Relaxed structures from a DFT study of an adatom of Na on free-standing monolayer 1T-PtSe2

They can include metastable forms and reference structures, such as a clean host or a free molecule. Learned potentials proposed many of the starting structures, and made any amorphous part.

A slab (NaPt25Se50, charge -1), relaxed in HSE06:
76
Lattice="18.4601 0 0 -9.23 15.9869 0 0 0 19" pbc="T T F"
Se 5.551 1.06 7.207
Se 9.231 1.061 7.206
Se 12.911 1.06 7.208
Se 3.694 4.276 7.208
Se 7.423 4.285 7.186
Se 11.039 4.284 7.186
Se 14.767 4.277 7.207
Se 9.231 7.417 7.186
Se -1.834 7.462 7.236
Se 1.836 7.463 7.236
Se 5.535 7.462 7.206
Se 12.926 7.462 7.206
Se 11.088 10.65 7.207
Se -3.684 10.666 7.236
Se 0.001 10.658 7.239
Se 3.685 10.666 7.236
Se 7.374 10.65 7.208
Se -1.849 13.845 7.236
Se 1.85 13.845 7.236
Se 1.856 1.071 7.264
Se 16.606 1.071 7.266
Se 0.001 4.26 7.262
Se 9.231 13.844 7.264
Se -5.539 13.856 7.262
Se 5.541 13.857 7.263
Pt 0.001 0 8.548
Pt 7.385 0 8.523
Pt 11.077 0 8.523
Pt 5.53 3.192 8.508
Pt 9.231 3.197 8.504
Pt 12.932 3.192 8.508
Pt -3.691 6.394 8.523
Pt 3.693 6.394 8.523
Pt 7.385 6.395 8.505
Pt 11.077 6.395 8.504
Pt -5.537 9.592 8.522
Pt -1.845 9.592 8.541
Pt 1.846 9.592 8.541
Pt 5.539 9.592 8.523
Pt 9.231 9.602 8.508
Pt 0.001 12.789 8.541
Pt 3.721 0.023 8.552
Pt 14.741 0.023 8.553
Pt 1.881 3.21 8.552
Pt 16.58 3.21 8.553
Pt 0.001 6.396 8.551
Pt -3.69 12.789 8.551
Pt 3.692 12.789 8.551
Pt 7.391 12.753 8.552
Pt 11.071 12.753 8.552
Se 7.386 2.137 9.806
Se 11.075 2.137 9.806
Se 5.544 5.328 9.806
Se 9.231 5.329 9.799
Se 12.917 5.328 9.806
Se -3.697 8.523 9.831
Se 0.001 8.531 9.848
Se 3.698 8.523 9.832
Se 7.389 8.522 9.806
Se 11.073 8.522 9.805
Se -1.841 11.721 9.848
Se 1.843 11.721 9.849
Se 0.001 14.927 9.832
Se 0.002 2.137 9.857
Se 3.694 2.132 9.866
Se 14.767 2.133 9.866
Se -1.859 5.344 9.852
Se 1.86 5.344 9.851
Se -5.53 11.704 9.851
Se 5.532 11.704 9.851
Se 9.231 11.722 9.866
Se -7.379 14.919 9.858
Se -3.671 14.925 9.851
Se 3.673 14.925 9.852
Se 7.381 14.918 9.857
Na 0.001 0.001 11.814

A slab (NaPt25Se50, charge -1, net moment 2 μB), relaxed in HSE06:
76
Lattice="18.4601 0 0 -9.23 15.9869 0 0 0 19" pbc="T T F"
Se 3.807 4.328 7.163
Se 7.405 4.259 7.215
Se 11.077 4.255 7.224
Se 14.767 4.254 7.249
Se 9.24 7.444 7.21
Se 12.932 7.444 7.229
Se 1.842 7.462 7.234
Se 5.554 7.465 7.213
Se 11.086 10.514 7.151
Se -0.006 10.664 7.245
Se 3.695 10.669 7.239
Se 7.397 10.661 7.225
Se 1.834 1.068 7.305
Se 5.522 1.054 7.267
Se 9.231 1.057 7.252
Se 12.932 1.053 7.275
Se 16.605 1.065 7.283
Se -0.02 4.251 7.279
Se -1.852 7.458 7.25
Se -3.695 10.667 7.252
Se -5.55 13.885 7.3
Se -1.853 13.857 7.261
Se 1.844 13.854 7.254
Se 5.536 13.861 7.268
Se 9.242 13.881 7.283
Pt 5.553 3.213 8.533
Pt 9.239 3.193 8.541
Pt 3.706 6.407 8.52
Pt 7.389 6.389 8.519
Pt 11.08 6.386 8.526
Pt -1.848 9.593 8.548
Pt 1.848 9.593 8.537
Pt 5.548 9.598 8.528
Pt 9.236 9.571 8.516
Pt 12.924 9.575 8.532
Pt -0.005 0.012 8.595
Pt 3.696 0.031 8.606
Pt 7.38 0.001 8.561
Pt 14.758 0.002 8.588
Pt 1.869 3.221 8.551
Pt 12.913 3.193 8.557
Pt 16.588 3.205 8.586
Pt -3.688 6.386 8.553
Pt 0.003 6.398 8.551
Pt -3.699 12.792 8.568
Pt -0.004 12.788 8.557
Pt 3.69 12.787 8.559
Pt 7.388 12.768 8.557
Pt 11.074 12.767 8.551
Pt 1.842 15.982 8.563
Se 5.54 5.341 9.828
Se 9.23 5.327 9.826
Se 12.917 5.326 9.844
Se 1.876 5.353 9.83
Se 0.007 8.534 9.846
Se 3.698 8.534 9.833
Se 7.382 8.52 9.827
Se 11.075 8.513 9.823
Se -5.548 11.692 9.837
Se 9.236 11.683 9.825
Se -0.097 2.116 9.949
Se 7.389 2.139 9.854
Se 11.073 2.124 9.868
Se 14.754 2.133 9.89
Se 3.714 2.186 9.86
Se -1.836 5.341 9.874
Se -3.687 8.523 9.854
Se -1.844 11.717 9.86
Se 1.844 11.716 9.853
Se 5.531 11.713 9.86
Se -3.683 14.922 9.88
Se -0.004 14.919 9.86
Se 3.678 14.911 9.877
Se 7.37 14.901 9.879
Se -7.382 15.052 9.976
Na 18.4 0.065 11.849

A slab (NaPt25Se50, charge -1), relaxed in HSE06:
76
Lattice="18.4601 0 0 -9.23 15.9869 0 0 0 19" pbc="T T F"
Se 3.797 4.328 7.166
Se 7.404 4.261 7.212
Se 11.073 4.258 7.222
Se 14.766 4.258 7.246
Se 9.237 7.445 7.209
Se 12.93 7.447 7.228
Se 1.839 7.464 7.235
Se 5.551 7.467 7.212
Se 11.085 10.519 7.15
Se -0.007 10.665 7.245
Se 3.692 10.671 7.239
Se 7.395 10.662 7.222
Se 1.835 1.071 7.305
Se 5.52 1.054 7.265
Se 9.229 1.058 7.251
Se 12.93 1.054 7.273
Se 16.604 1.067 7.282
Se -0.02 4.253 7.281
Se -1.852 7.46 7.251
Se -3.697 10.67 7.252
Se -5.552 13.886 7.3
Se -1.855 13.859 7.261
Se 1.842 13.856 7.254
Se 5.535 13.863 7.268
Se 9.241 13.882 7.284
Pt 5.549 3.214 8.532
Pt 9.237 3.195 8.539
Pt 3.703 6.408 8.521
Pt 7.386 6.39 8.517
Pt 11.078 6.388 8.524
Pt -1.85 9.595 8.549
Pt 1.846 9.595 8.538
Pt 5.546 9.6 8.526
Pt 9.234 9.574 8.514
Pt 12.922 9.578 8.531
Pt -0.006 0.015 8.593
Pt 3.695 0.032 8.606
Pt 7.378 0.003 8.561
Pt 14.756 0.005 8.587
Pt 1.872 3.225 8.553
Pt 12.912 3.195 8.554
Pt 16.585 3.207 8.585
Pt -3.69 6.389 8.552
Pt 0.001 6.4 8.553
Pt -3.701 12.794 8.569
Pt -0.006 12.79 8.557
Pt 3.689 12.789 8.559
Pt 7.386 12.77 8.557
Pt 11.072 12.766 8.551
Pt 1.84 15.984 8.561
Se 5.538 5.342 9.827
Se 9.228 5.329 9.824
Se 12.915 5.327 9.842
Se 1.874 5.357 9.834
Se 0.005 8.536 9.847
Se 3.697 8.536 9.833
Se 7.38 8.522 9.825
Se 11.073 8.516 9.822
Se -5.549 11.693 9.838
Se 9.233 11.684 9.826
Se -0.091 2.124 9.94
Se 7.387 2.142 9.852
Se 11.07 2.127 9.866
Se 14.753 2.135 9.889
Se 3.714 2.185 9.863
Se -1.839 5.343 9.874
Se -3.69 8.525 9.854
Se -1.846 11.719 9.861
Se 1.842 11.718 9.853
Se 5.53 11.714 9.86
Se -3.684 14.924 9.88
Se -0.006 14.921 9.86
Se 3.676 14.914 9.876
Se 7.369 14.906 9.878
Se -7.384 15.05 9.973
Na 18.399 0.073 11.85

A slab (NaPt25Se50, charge -2, net moment 1 μB), relaxed in r2SCAN+rVV10:
76
Lattice="18.4222 0 0 -9.2111 15.9541 0 0 0 19" pbc="T T F"
Se 9.21 1.073 7.244
Se 7.396 4.275 7.247
Se 11.008 4.282 7.229
Se 9.208 7.412 7.245
Se 12.889 7.442 7.245
Se 1.853 1.054 7.346
Se 5.518 1.053 7.279
Se 12.897 1.066 7.262
Se 16.481 1.121 7.261
Se 0 4.245 7.306
Se 3.693 4.267 7.259
Se 14.739 4.253 7.264
Se 1.832 7.445 7.278
Se 5.524 7.447 7.253
Se -1.838 7.451 7.281
Se -3.681 10.644 7.296
Se -0.002 10.638 7.282
Se 3.68 10.647 7.278
Se 7.364 10.625 7.259
Se 11.059 10.652 7.28
Se -5.53 13.829 7.329
Se -1.846 13.821 7.295
Se 1.841 13.822 7.281
Se 5.536 13.832 7.306
Se 9.226 13.823 7.346
Pt 0.002 0.002 8.642
Pt 7.378 0.002 8.601
Pt 11.039 0.003 8.592
Pt 14.706 0.029 8.622
Pt 1.875 3.204 8.628
Pt 5.509 3.183 8.595
Pt 9.212 3.194 8.578
Pt 12.901 3.189 8.585
Pt 16.542 3.205 8.623
Pt -3.693 6.395 8.592
Pt -0.003 6.382 8.614
Pt 3.681 6.381 8.593
Pt 7.365 6.386 8.581
Pt 11.052 6.382 8.578
Pt -5.523 9.564 8.601
Pt -1.841 9.573 8.612
Pt 1.843 9.573 8.603
Pt 5.527 9.578 8.593
Pt 9.21 9.592 8.596
Pt 7.374 12.729 8.628
Pt -3.682 12.763 8.634
Pt 0.001 12.764 8.612
Pt 3.684 12.767 8.614
Pt 3.705 0.015 8.651
Pt 11.052 12.739 8.652
Se 7.376 2.132 9.906
Se 11.046 2.13 9.899
Se -1.854 5.335 9.941
Se 1.848 5.341 9.944
Se 5.526 5.32 9.903
Se 9.209 5.32 9.899
Se 12.889 5.325 9.899
Se -3.682 8.517 9.939
Se 0.004 8.51 9.933
Se 3.688 8.508 9.92
Se 7.368 8.51 9.903
Se 11.054 8.502 9.906
Se -1.834 11.696 9.947
Se 1.843 11.697 9.933
Se 5.511 11.686 9.945
Se -0.006 14.887 9.938
Se 3.665 14.894 9.941
Se 7.332 14.905 9.946
Se 3.671 2.126 9.982
Se 14.751 2.121 9.977
Se -0.03 2.156 9.951
Se -5.515 11.683 9.961
Se 9.207 11.714 9.983
Se -3.663 14.89 9.96
Se -7.247 14.82 10.054
Na -9.197 15.945 11.771

A slab (NaPt25Se50, charge -1), relaxed in HSE06:
76
Lattice="18.4601 0 0 -9.23 15.9869 0 0 0 19" pbc="T T F"
Se 5.6 1.101 7.133
Se 12.861 1.102 7.132
Se 9.231 7.391 7.133
Se 1.834 1.055 7.244
Se 9.231 1.071 7.163
Se 16.627 1.054 7.245
Se 0.001 4.262 7.219
Se 3.678 4.261 7.2
Se 7.389 4.261 7.163
Se 11.072 4.261 7.163
Se 14.784 4.261 7.2
Se -1.84 7.463 7.21
Se 1.842 7.463 7.21
Se 5.533 7.474 7.2
Se 12.928 7.474 7.199
Se -3.692 10.658 7.218
Se 0.001 10.652 7.21
Se 3.694 10.658 7.219
Se 7.387 10.674 7.244
Se 11.073 10.674 7.243
Se -5.553 13.85 7.243
Se -1.854 13.844 7.199
Se 1.856 13.844 7.2
Se 5.555 13.85 7.245
Se 9.23 13.856 7.254
Pt 3.729 0.021 8.509
Pt 7.379 0.001 8.479
Pt 11.083 0.001 8.479
Pt 14.731 0.022 8.509
Pt 1.85 3.198 8.524
Pt 5.537 3.192 8.48
Pt 9.231 3.197 8.466
Pt 12.925 3.192 8.479
Pt 16.612 3.198 8.524
Pt -3.692 6.394 8.502
Pt 0.001 6.395 8.517
Pt 3.694 6.394 8.503
Pt 7.389 6.399 8.48
Pt 11.073 6.399 8.48
Pt -5.538 9.589 8.523
Pt -1.845 9.592 8.516
Pt 1.847 9.592 8.517
Pt 5.54 9.589 8.524
Pt 9.231 9.55 8.509
Pt -3.689 12.792 8.523
Pt 0.001 12.791 8.502
Pt 3.691 12.792 8.524
Pt 0.001 -0.002 8.56
Pt -7.384 12.79 8.558
Pt 7.386 12.79 8.56
Se 0.001 2.141 9.84
Se 3.712 2.142 9.81
Se 7.386 2.132 9.766
Se 11.076 2.132 9.766
Se 14.75 2.143 9.81
Se -1.851 5.335 9.816
Se 1.853 5.335 9.816
Se 5.546 5.325 9.79
Se 9.231 5.328 9.766
Se 12.916 5.325 9.79
Se -3.69 8.519 9.815
Se 0.001 8.526 9.82
Se 3.691 8.518 9.816
Se 7.385 8.505 9.81
Se 11.078 8.505 9.81
Se -5.528 11.719 9.838
Se -1.837 11.726 9.815
Se 1.839 11.726 9.816
Se 5.53 11.719 9.84
Se -3.672 14.931 9.81
Se 0 14.929 9.79
Se 3.674 14.932 9.81
Se 9.231 11.764 9.886
Se -7.419 14.9 9.886
Se 7.421 14.899 9.888
Na 9.229 13.854 11.868

A slab (NaPt25Se50, charge +1), relaxed in rev-vdW-DF2:
76
Lattice="18.5935 0 0 -9.2967 16.1024 0 0 0 19" pbc="T T F"
Se 1.862 1.075 7.144
Se 5.565 1.063 7.141
Se 9.296 1.067 7.122
Se 13.028 1.064 7.139
Se 16.732 1.075 7.142
Se 0.001 4.293 7.148
Se 3.703 4.287 7.141
Se 7.431 4.29 7.113
Se 11.163 4.29 7.113
Se 14.89 4.289 7.14
Se -1.854 7.516 7.14
Se 1.854 7.516 7.14
Se 5.572 7.517 7.121
Se 9.297 7.521 7.113
Se 13.022 7.518 7.122
Se -3.715 10.739 7.14
Se 0 10.735 7.144
Se 3.715 10.739 7.139
Se 7.435 10.751 7.139
Se 11.159 10.752 7.14
Se -5.579 13.956 7.148
Se -1.861 13.951 7.14
Se 1.86 13.951 7.139
Se 5.578 13.955 7.146
Se 9.297 13.952 7.142
Pt 9.297 3.221 8.439
Pt 7.438 6.44 8.438
Pt 11.156 6.441 8.438
Pt -0.001 0 8.461
Pt 3.728 0.007 8.477
Pt 7.439 0.001 8.457
Pt 11.154 0.001 8.456
Pt 14.864 0.007 8.475
Pt 1.87 3.225 8.478
Pt 5.582 3.223 8.452
Pt 13.011 3.223 8.451
Pt 16.723 3.225 8.476
Pt -3.72 6.442 8.457
Pt 0 6.443 8.472
Pt 3.72 6.442 8.456
Pt -5.578 9.659 8.456
Pt -1.859 9.662 8.467
Pt 1.859 9.662 8.467
Pt 5.578 9.659 8.455
Pt 9.297 9.656 8.45
Pt -3.717 12.881 8.472
Pt 0 12.882 8.467
Pt 3.717 12.881 8.47
Pt 7.438 12.869 8.475
Pt 11.155 12.87 8.477
Se -0.001 2.151 9.799
Se 3.732 2.154 9.8
Se 7.444 2.155 9.774
Se 11.15 2.155 9.774
Se 14.862 2.154 9.798
Se -1.866 5.374 9.796
Se 1.867 5.375 9.797
Se 5.588 5.369 9.773
Se 9.297 5.368 9.762
Se 13.006 5.369 9.774
Se -3.725 8.585 9.784
Se 0 8.589 9.795
Se 3.726 8.584 9.782
Se 7.441 8.579 9.773
Se 11.152 8.579 9.773
Se -5.576 11.799 9.797
Se -1.859 11.808 9.795
Se 1.859 11.808 9.794
Se 5.576 11.799 9.795
Se 9.296 11.793 9.798
Se -7.434 15.027 9.799
Se -3.71 15.032 9.797
Se 0 15.036 9.784
Se 3.709 15.032 9.795
Se 7.431 15.026 9.797
Na 9.278 16.093 11.887

A slab (NaPt25Se50, net moment 1 μB), relaxed in rev-vdW-DF2:
76
Lattice="18.5935 0 0 -9.2967 16.1024 0 0 0 19" pbc="T T F"
Se 5.596 1.084 7.126
Se 9.297 1.075 7.128
Se 12.997 1.084 7.125
Se 7.439 4.293 7.127
Se 11.155 4.293 7.127
Se 9.297 7.494 7.126
Se 1.853 1.069 7.177
Se 16.741 1.07 7.177
Se 0.001 4.294 7.166
Se 3.709 4.293 7.152
Se 14.885 4.294 7.151
Se -1.855 7.517 7.161
Se 1.856 7.517 7.161
Se 5.574 7.524 7.152
Se 13.02 7.524 7.151
Se -3.719 10.735 7.166
Se 0 10.731 7.161
Se 3.72 10.735 7.166
Se 7.438 10.743 7.177
Se 11.157 10.743 7.177
Se -1.865 13.947 7.152
Se 1.865 13.947 7.152
Se -5.584 13.952 7.177
Se 5.585 13.951 7.177
Se 9.297 13.956 7.175
Pt 0 0.003 8.505
Pt 3.743 0.014 8.489
Pt 7.436 0.001 8.463
Pt 11.158 0.001 8.463
Pt 14.851 0.014 8.488
Pt -1.861 3.223 8.492
Pt 1.862 3.223 8.492
Pt 5.578 3.219 8.463
Pt 9.297 3.221 8.453
Pt 13.016 3.218 8.463
Pt -3.719 6.441 8.478
Pt 0 6.441 8.489
Pt 3.72 6.441 8.479
Pt 7.439 6.442 8.463
Pt 11.155 6.442 8.463
Pt 9.297 9.634 8.489
Pt -5.577 9.658 8.492
Pt -1.859 9.661 8.489
Pt 1.859 9.661 8.489
Pt 5.578 9.658 8.492
Pt -7.435 12.881 8.505
Pt -3.715 12.883 8.493
Pt 0 12.883 8.479
Pt 3.716 12.883 8.492
Pt 7.435 12.881 8.505
Se 7.441 2.149 9.781
Se 11.153 2.149 9.78
Se 0 2.153 9.826
Se 3.732 2.158 9.812
Se 14.862 2.158 9.811
Se -1.864 5.371 9.812
Se 1.864 5.37 9.812
Se 5.585 5.364 9.791
Se 9.297 5.364 9.78
Se 13.009 5.364 9.791
Se -3.718 8.582 9.812
Se 0 8.588 9.816
Se 3.719 8.582 9.812
Se 7.435 8.571 9.811
Se 11.159 8.572 9.811
Se -5.573 11.805 9.826
Se -1.854 11.811 9.812
Se 1.855 11.811 9.812
Se 5.573 11.806 9.826
Se 9.297 11.825 9.841
Se -7.451 15.021 9.841
Se -3.703 15.035 9.812
Se 0 15.037 9.791
Se 3.703 15.035 9.811
Se 7.452 15.021 9.841
Na 9.299 13.956 11.875

A slab (NaPt25Se50, charge -1), relaxed in r2SCAN+rVV10:
76
Lattice="18.4222 0 0 -9.2111 15.9541 0 0 0 19" pbc="T T F"
Se 5.583 1.096 7.122
Se 12.84 1.096 7.123
Se 9.211 7.382 7.123
Se 1.83 1.051 7.234
Se 9.212 1.068 7.151
Se 16.593 1.05 7.236
Se 0 4.253 7.208
Se 3.67 4.251 7.189
Se 7.372 4.253 7.15
Se 11.05 4.252 7.151
Se 14.752 4.251 7.189
Se -1.838 7.448 7.199
Se 1.838 7.448 7.2
Se 5.522 7.459 7.19
Se 12.9 7.459 7.189
Se -3.685 10.637 7.207
Se 0 10.631 7.199
Se 3.686 10.637 7.209
Se 7.373 10.653 7.234
Se 11.049 10.653 7.234
Se -5.543 13.822 7.233
Se -1.852 13.816 7.189
Se 1.853 13.816 7.19
Se 5.544 13.822 7.236
Se 9.211 13.827 7.25
Pt 3.723 0.022 8.519
Pt 7.362 0.001 8.49
Pt 11.061 0 8.491
Pt 14.7 0.022 8.522
Pt 1.845 3.191 8.535
Pt 5.524 3.184 8.49
Pt 9.211 3.191 8.476
Pt 12.899 3.184 8.491
Pt 16.577 3.191 8.535
Pt 0 6.381 8.528
Pt 3.686 6.381 8.513
Pt 7.373 6.388 8.491
Pt 11.049 6.388 8.49
Pt 14.736 6.38 8.513
Pt 9.211 9.528 8.52
Pt -1.842 9.572 8.528
Pt 1.842 9.573 8.528
Pt 5.528 9.57 8.536
Pt 12.895 9.57 8.535
Pt -3.682 12.765 8.535
Pt 0 12.766 8.513
Pt 3.683 12.765 8.536
Pt 0.001 -0.001 8.574
Pt -7.369 12.763 8.573
Pt 7.37 12.763 8.575
Se 3.702 2.138 9.844
Se 7.37 2.128 9.799
Se 11.052 2.128 9.799
Se 14.72 2.138 9.845
Se -1.849 5.323 9.848
Se 1.849 5.323 9.848
Se 5.535 5.313 9.824
Se 9.211 5.317 9.799
Se 12.887 5.313 9.824
Se -3.683 8.501 9.848
Se 3.683 8.501 9.849
Se 7.369 8.489 9.845
Se 11.054 8.489 9.845
Se -1.835 11.703 9.848
Se 1.834 11.703 9.849
Se -3.666 14.9 9.845
Se 0 14.9 9.824
Se 3.667 14.9 9.846
Se 0 2.138 9.874
Se 0 8.509 9.854
Se -5.517 11.694 9.874
Se 5.518 11.694 9.875
Se 9.212 11.734 9.923
Se -7.397 14.874 9.922
Se 7.402 14.872 9.926
Na 9.222 13.824 11.878

A slab (NaPt25Se50, charge -1), relaxed in rev-vdW-DF2:
76
Lattice="18.5935 0 0 -9.2967 16.1024 0 0 0 19" pbc="T T F"
Se 5.625 1.101 7.121
Se 9.298 1.078 7.143
Se 12.969 1.1 7.123
Se 7.442 4.292 7.143
Se 11.153 4.291 7.143
Se 9.297 7.461 7.122
Se 1.845 1.064 7.228
Se 16.749 1.064 7.229
Se 0 4.292 7.203
Se 3.703 4.293 7.178
Se 14.891 4.292 7.179
Se -1.854 7.518 7.19
Se 1.854 7.518 7.19
Se 5.571 7.529 7.178
Se 13.022 7.529 7.178
Se -3.72 10.736 7.202
Se 0 10.729 7.19
Se 3.721 10.736 7.203
Se 7.439 10.752 7.229
Se 11.155 10.752 7.228
Se -5.593 13.948 7.228
Se -1.868 13.943 7.178
Se 1.869 13.942 7.179
Se 5.594 13.948 7.23
Se 9.297 13.956 7.248
Pt 3.755 0.021 8.516
Pt 7.43 -0.001 8.482
Pt 11.164 -0.001 8.484
Pt 14.841 0.02 8.519
Pt 1.862 3.222 8.53
Pt 5.574 3.215 8.482
Pt 9.297 3.221 8.469
Pt 13.02 3.214 8.484
Pt 16.731 3.222 8.531
Pt -3.72 6.44 8.505
Pt 0 6.441 8.521
Pt 3.72 6.441 8.505
Pt 7.441 6.448 8.483
Pt 11.153 6.448 8.483
Pt 9.297 9.621 8.517
Pt -1.859 9.661 8.521
Pt 1.859 9.661 8.521
Pt 5.578 9.658 8.531
Pt 13.016 9.658 8.53
Pt -3.716 12.884 8.53
Pt 0 12.883 8.505
Pt 3.716 12.884 8.531
Pt 0 0.002 8.571
Pt -7.435 12.881 8.57
Pt 7.436 12.881 8.571
Se 7.439 2.148 9.791
Se 11.155 2.148 9.792
Se 3.735 2.159 9.842
Se 14.859 2.158 9.843
Se -1.867 5.375 9.843
Se 1.867 5.374 9.843
Se 5.586 5.363 9.812
Se 9.297 5.366 9.791
Se 13.007 5.363 9.812
Se -3.716 8.578 9.843
Se 0 8.588 9.847
Se 3.716 8.578 9.843
Se 7.436 8.568 9.842
Se 11.158 8.568 9.842
Se -1.85 11.811 9.843
Se 1.85 11.811 9.844
Se -3.7 15.037 9.842
Se 0 15.038 9.812
Se 3.701 15.037 9.843
Se 0 2.16 9.875
Se -5.566 11.802 9.874
Se 5.567 11.802 9.875
Se 9.298 11.829 9.91
Se -7.453 15.019 9.909
Se 7.458 15.017 9.912
Na 9.31 13.958 11.879
